Relaxed surfaces of Ca3Ni6Sb4As2 (Immm)

Miller indices refer to the conventional cell with roughly a = 4.2 Å, b = 10.5 Å, c = 12.9 Å. A slab's termination, or an adsorbate's site, needn't be the most stable one. Unless it was free, the lattice is the bulk crystal's, which may come from another functional.

A (130) slab with C added as an adsorbate (8 As, 1 C, 12 Ca, 24 Ni and 16 Sb atoms), relaxed in RPBE with the first 30 atoms held:
61
Lattice="10.6221 0 0 2.5659 10.3075 0 0 0 24.9427" pbc="T T F"
Sb 8.578 1.184 6.533
Sb 3.221 8.038 6.533
Sb 10.019 5.007 6.973
Ni 7.736 6.046 7.02
Sb 7.279 8.513 6.973
Ni 10.585 2.573 7.111
As 5.897 4.609 7.095
Ni 5.054 9.65 7.111
Ca 5.274 1.539 7.328
As 2.031 1.588 7.296
Ca 2.768 4.746 7.328
Ca 10.656 8.328 7.282
Ni 7.986 3.486 7.58
Ni 5.312 6.907 7.58
Ni 0.048 0.037 7.797
Ni 8.283 0.697 9.012
Ni 2.677 7.869 9.012
Ni 5.085 3.975 9.302
As 3.217 2.514 9.55
Sb 11.453 6.083 9.554
Sb 8.669 9.644 9.554
Ca 7.983 6.239 9.843
Ca 10.68 2.711 9.963
Sb 7.26 2.837 9.99
Sb 4.506 6.36 9.99
Ca 5.211 9.708 9.963
As 12.514 9.781 10.077
Ni 5.101 1.54 10.528
Ni 2.727 4.578 10.528
Ni 10.65 8.324 10.633
Ni 2.646 2.076 11.801
Ni 10.535 5.823 11.914
Ni 8.155 8.908 11.925
As 0.815 0.622 12.378
Sb 8.817 4.02 12.388
Sb 6.052 7.538 12.357
Ca 8.067 0.654 12.451
Ca 5.275 4.113 12.52
Ca 2.572 7.689 12.458
Sb 4.589 0.769 12.92
Sb 1.835 4.295 12.867
As 9.95 7.823 12.907
Ni 10.588 2.512 13.448
Ni 4.984 9.624 13.482
Ni 8 6.173 13.626
Ni 10.617 0.06 14.599
Ni 8.092 3.458 14.797
Ni 5.116 7.19 14.815
Ca 10.794 5.719 15.096
C 6.749 6.413 15.056
As 11.216 8.863 15.093
Ca 2.647 2.109 15.161
Ca 7.923 8.842 15.156
Ni 8.172 0.806 15.268
Ni 5.861 4.759 15.276
Ni 2.656 7.846 15.302
Sb 5.982 2.052 15.405
Sb 3.358 5.408 15.438
Sb 10.091 2.296 15.929
Sb 4.556 9.369 16.01
As 8.067 5.477 16.124

A (130) slab with C added as an adsorbate (8 As, 1 C, 12 Ca, 24 Ni and 16 Sb atoms), relaxed in RPBE with the first 30 atoms held:
61
Lattice="10.6221 0 0 2.5659 10.3075 0 0 0 24.9427" pbc="T T F"
Sb 8.578 1.184 6.533
Sb 3.221 8.038 6.533
Sb 10.019 5.007 6.973
Ni 7.736 6.046 7.02
Sb 7.279 8.513 6.973
Ni 10.585 2.573 7.111
As 5.897 4.609 7.095
Ni 5.054 9.65 7.111
Ca 5.274 1.539 7.328
As 2.031 1.588 7.296
Ca 2.768 4.746 7.328
Ca 10.656 8.328 7.282
Ni 7.986 3.486 7.58
Ni 5.312 6.907 7.58
Ni 0.048 0.037 7.797
Ni 8.283 0.697 9.012
Ni 2.677 7.869 9.012
Ni 5.085 3.975 9.302
As 3.217 2.514 9.55
Sb 11.453 6.083 9.554
Sb 8.669 9.644 9.554
Ca 7.983 6.239 9.843
Ca 10.68 2.711 9.963
Sb 7.26 2.837 9.99
Sb 4.506 6.36 9.99
Ca 5.211 9.708 9.963
As 12.514 9.781 10.077
Ni 5.101 1.54 10.528
Ni 2.727 4.578 10.528
Ni 10.65 8.324 10.633
Ni 2.66 2.008 11.816
Ni 10.583 5.861 11.918
Ni 8.088 8.855 11.921
Sb 8.783 4.099 12.339
As 0.675 0.688 12.365
Ca 8.071 0.677 12.495
Sb 5.956 7.522 12.527
Ca 2.588 7.686 12.499
Ca 5.303 4.161 12.627
Sb 4.734 0.83 12.937
Sb 1.82 4.277 12.89
As 10.006 7.907 12.894
Ni 5.107 9.884 13.145
Ni 8.168 6.431 13.191
Ni 10.48 2.576 13.47
Ni 13.117 10.275 14.569
Ni 8.098 3.531 14.777
Ni 5.267 6.597 14.895
Ca 2.543 1.967 15.128
Ca 10.514 5.618 15.105
Ca 7.928 8.85 15.144
As 11.18 8.918 15.134
C 6.741 2.473 15.352
As 7.401 5.762 15.412
Ni 2.535 7.693 15.353
Ni 7.746 0.947 15.494
Sb 3.244 5.231 15.518
Sb 4.628 9.035 15.528
Ni 5.697 3.974 15.553
Sb 10.01 2.183 15.932
Sb 5.411 1.521 16.775

A (130) slab (8 As, 12 Ca, 24 Ni and 16 Sb atoms), relaxed in RPBE with the first 30 atoms held:
60
Lattice="10.6221 0 0 2.5659 10.3075 0 0 0 24.9427" pbc="T T F"
Sb 8.578 1.184 6.533
Sb 3.221 8.038 6.533
Sb 10.019 5.007 6.973
Ni 7.736 6.046 7.02
Sb 7.279 8.513 6.973
Ni 10.585 2.573 7.111
As 5.897 4.609 7.095
Ni 5.054 9.65 7.111
Ca 5.274 1.539 7.328
As 2.031 1.588 7.296
Ca 2.768 4.746 7.328
Ca 10.656 8.328 7.282
Ni 7.986 3.486 7.58
Ni 5.312 6.907 7.58
Ni 0.048 0.037 7.797
Ni 8.283 0.697 9.012
Ni 2.677 7.869 9.012
Ni 5.085 3.975 9.302
As 3.217 2.514 9.55
Sb 11.453 6.083 9.554
Sb 8.669 9.644 9.554
Ca 7.983 6.239 9.843
Ca 10.68 2.711 9.963
Sb 7.26 2.837 9.99
Sb 4.506 6.36 9.99
Ca 5.211 9.708 9.963
As 12.514 9.781 10.077
Ni 5.101 1.54 10.528
Ni 2.727 4.578 10.528
Ni 10.65 8.324 10.633
Ni 2.659 2.017 11.806
Ni 10.552 5.78 11.916
Ni 8.185 8.843 11.916
As 0.71 0.673 12.366
Ca 8.068 0.664 12.472
Sb 8.722 4.051 12.47
Sb 5.993 7.591 12.458
Ca 2.598 7.662 12.48
Ca 5.277 4.149 12.595
Sb 4.657 0.747 12.897
Sb 1.805 4.249 12.885
As 10.067 7.851 12.886
Ni 8.163 6.447 13.129
Ni 5.007 9.811 13.347
Ni 10.479 2.525 13.504
Ni 0.056 0.009 14.641
Ni 5.349 6.805 14.846
Ni 8.008 3.38 14.88
Ca 10.522 5.593 15.11
As 11.271 8.749 15.138
Ca 8.034 8.806 15.117
Ca 2.627 2.034 15.162
Ni 8.248 0.684 15.335
As 7.426 5.694 15.329
Ni 2.716 7.762 15.324
Ni 5.579 4.267 15.424
Sb 6.014 1.806 15.501
Sb 3.295 5.329 15.454
Sb 4.747 9.147 15.8
Sb 10.077 2.275 15.991

A (130) slab with CH3 added as an adsorbate (8 As, 1 C, 12 Ca, 3 H, 24 Ni and 16 Sb atoms), relaxed in RPBE with the first 30 atoms held:
64
Lattice="10.6221 0 0 2.5659 10.3075 0 0 0 24.9427" pbc="T T F"
Sb 8.578 1.184 6.533
Sb 3.221 8.038 6.533
Sb 10.019 5.007 6.973
Ni 7.736 6.046 7.02
Sb 7.279 8.513 6.973
Ni 10.585 2.573 7.111
As 5.897 4.609 7.095
Ni 5.054 9.65 7.111
Ca 5.274 1.539 7.328
As 2.031 1.588 7.296
Ca 2.768 4.746 7.328
Ca 10.656 8.328 7.282
Ni 7.986 3.486 7.58
Ni 5.312 6.907 7.58
Ni 0.048 0.037 7.797
Ni 8.283 0.697 9.012
Ni 2.677 7.869 9.012
Ni 5.085 3.975 9.302
As 3.217 2.514 9.55
Sb 11.453 6.083 9.554
Sb 8.669 9.644 9.554
Ca 7.983 6.239 9.843
Ca 10.68 2.711 9.963
Sb 7.26 2.837 9.99
Sb 4.506 6.36 9.99
Ca 5.211 9.708 9.963
As 12.514 9.781 10.077
Ni 5.101 1.54 10.528
Ni 2.727 4.578 10.528
Ni 10.65 8.324 10.633
Ni 2.633 2.063 11.794
Ni 10.53 5.808 11.909
Ni 8.177 8.814 11.909
As 0.785 0.607 12.386
Sb 8.75 4.039 12.434
Sb 6.035 7.509 12.435
Ca 8.052 0.67 12.457
Ca 2.595 7.652 12.456
Ca 5.247 4.1 12.559
Sb 4.562 0.701 12.864
Sb 1.786 4.263 12.866
As 10.073 7.874 12.898
Ni 8.234 6.431 13.335
Ni 10.522 2.489 13.443
Ni 4.954 9.593 13.451
Ni 0.056 0.045 14.659
Ni 7.949 3.443 14.846
Ni 5.258 6.889 14.851
Ca 2.606 2.037 15.141
Ca 10.579 5.624 15.076
Ca 8.009 8.909 15.072
As 11.254 8.799 15.151
Ni 8.23 0.74 15.297
Ni 2.704 7.812 15.296
Ni 5.477 4.284 15.39
As 7.305 5.714 15.434
Sb 5.983 1.844 15.455
Sb 3.231 5.364 15.459
Sb 10.045 2.353 15.936
Sb 4.706 9.183 15.947
C 7.918 6.181 17.347
H 8.777 6.875 17.368
H 8.2 5.251 17.852
H 7.075 6.644 17.874

A (130) slab with CH3 added as an adsorbate (8 As, 1 C, 12 Ca, 3 H, 24 Ni and 16 Sb atoms), relaxed in RPBE with the first 30 atoms held:
64
Lattice="10.6221 0 0 2.5659 10.3075 0 0 0 24.9427" pbc="T T F"
Sb 8.578 1.184 6.533
Sb 3.221 8.038 6.533
Sb 10.019 5.007 6.973
Ni 7.736 6.046 7.02
Sb 7.279 8.513 6.973
Ni 10.585 2.573 7.111
As 5.897 4.609 7.095
Ni 5.054 9.65 7.111
Ca 5.274 1.539 7.328
As 2.031 1.588 7.296
Ca 2.768 4.746 7.328
Ca 10.656 8.328 7.282
Ni 7.986 3.486 7.58
Ni 5.312 6.907 7.58
Ni 0.048 0.037 7.797
Ni 8.283 0.697 9.012
Ni 2.677 7.869 9.012
Ni 5.085 3.975 9.302
As 3.217 2.514 9.55
Sb 11.453 6.083 9.554
Sb 8.669 9.644 9.554
Ca 7.983 6.239 9.843
Ca 10.68 2.711 9.963
Sb 7.26 2.837 9.99
Sb 4.506 6.36 9.99
Ca 5.211 9.708 9.963
As 12.514 9.781 10.077
Ni 5.101 1.54 10.528
Ni 2.727 4.578 10.528
Ni 10.65 8.324 10.633
Ni 2.66 2.018 11.811
Ni 10.514 5.757 11.901
Ni 8.149 8.83 11.913
As 0.707 0.68 12.354
Ca 8.074 0.643 12.465
Sb 8.697 4.031 12.476
Sb 5.965 7.592 12.479
Ca 2.577 7.654 12.462
Ca 5.276 4.169 12.594
Sb 4.712 0.787 12.891
Sb 1.777 4.243 12.867
As 10.032 7.823 12.863
Ni 8.12 6.423 13.168
Ni 5.075 9.927 13.366
Ni 10.452 2.51 13.518
Ni 2.595 10.273 14.614
Ni 8.03 3.341 14.897
Ni 5.389 6.723 14.904
Ca 2.625 2.081 15.111
Ca 10.52 5.561 15.102
As 11.244 8.73 15.116
Ca 8.072 8.787 15.068
Ni 8.25 0.667 15.33
Ni 2.634 7.672 15.323
Ni 5.594 4.214 15.423
As 7.449 5.649 15.386
Sb 6.012 1.766 15.529
Sb 3.303 5.274 15.464
Sb 4.668 9.04 15.708
Sb 10.098 2.224 16.011
C 5.068 9.624 17.841
H 5.928 10.304 17.909
H 4.166 10.105 18.235
H 5.278 8.698 18.388
